Relaxed crystal structures

LuThFe4P4 (P4/mmm), relaxed in r2SCAN:
{"group": "P4/mmm", "cell": {"a": 3.779, "c": 9.926}, "sites": [["Lu", "1a", 0, 0, 0], ["Th", "1d", 0.5, 0.5, 0.5], ["Fe", "4i", 0, 0.5, 0.2322], ["P", "2g", 0, 0, 0.3418], ["P", "2h", 0.5, 0.5, 0.1214]]}

ThU3N4 (P4/mmm), relaxed in r2SCAN:
{"group": "P4/mmm", "cell": {"a": 3.533, "c": 9.936}, "sites": [["Th", "1a", 0, 0, 0], ["U", "2h", 0.5, 0.5, 0.2569], ["U", "1b", 0, 0, 0.5], ["N", "1c", 0.5, 0.5, 0], ["N", "2g", 0, 0, 0.2568], ["N", "1d", 0.5, 0.5, 0.5]]}

FeThN2 (P4/mmm), no spin, relaxed in r2SCAN:
{"group": "P4/mmm", "cell": {"a": 3.804, "c": 3.442}, "sites": [["Th", "1d", 0.5, 0.5, 0.5], ["Fe", "1a", 0, 0, 0], ["N", "2f", 0, 0.5, 0]]}

CoThN2 (P4/mmm), relaxed in r2SCAN:
{"group": "P4/mmm", "cell": {"a": 3.834, "c": 3.42}, "sites": [["Th", "1d", 0.5, 0.5, 0.5], ["Co", "1a", 0, 0, 0], ["N", "2f", 0, 0.5, 0]]}

ThUC4 (P4/mmm), relaxed in r2SCAN:
{"group": "P4/mmm", "cell": {"a": 3.731, "c": 6.264}, "sites": [["Th", "1a", 0, 0, 0], ["U", "1d", 0.5, 0.5, 0.5], ["C", "2g", 0, 0, 0.3946], ["C", "2h", 0.5, 0.5, 0.1069]]}

Fe2ThPaN4 (P4/mmm), relaxed in r2SCAN:
{"group": "P4/mmm", "cell": {"a": 3.83, "c": 6.711}, "sites": [["Pa", "1c", 0.5, 0.5, 0], ["Th", "1d", 0.5, 0.5, 0.5], ["Fe", "2g", 0, 0, 0.2304], ["N", "4i", 0, 0.5, 0.2348]]}

ThFeB4 (P4/mmm), relaxed in r2SCAN:
{"group": "P4/mmm", "cell": {"a": 4.241, "c": 3.537}, "sites": [["Th", "1c", 0.5, 0.5, 0], ["Fe", "1a", 0, 0, 0], ["B", "4m", 0.2942, 0, 0.5]]}

ThCoB4 (P4/mmm), relaxed in r2SCAN:
{"group": "P4/mmm", "cell": {"a": 4.255, "c": 3.489}, "sites": [["Th", "1c", 0.5, 0.5, 0], ["Co", "1a", 0, 0, 0], ["B", "4m", 0.2962, 0, 0.5]]}

ThNiB4 (P4/mmm), relaxed in r2SCAN:
{"group": "P4/mmm", "cell": {"a": 4.277, "c": 3.476}, "sites": [["Th", "1c", 0.5, 0.5, 0], ["Ni", "1a", 0, 0, 0], ["B", "4m", 0.2977, 0, 0.5]]}

ThCoB4 (I4/mmm), relaxed in r2SCAN:
{"group": "I4/mmm", "cell": {"a": 4.048, "c": 15.812}, "sites": [["Th", "4e", 0, 0, 0.3785], ["Co", "4d", 0, 0.5, 0.25], ["B", "8i", 0.3001, 0, 0], ["B", "4e", 0, 0, 0.0832], ["B", "4e", 0, 0, 0.1932]]}
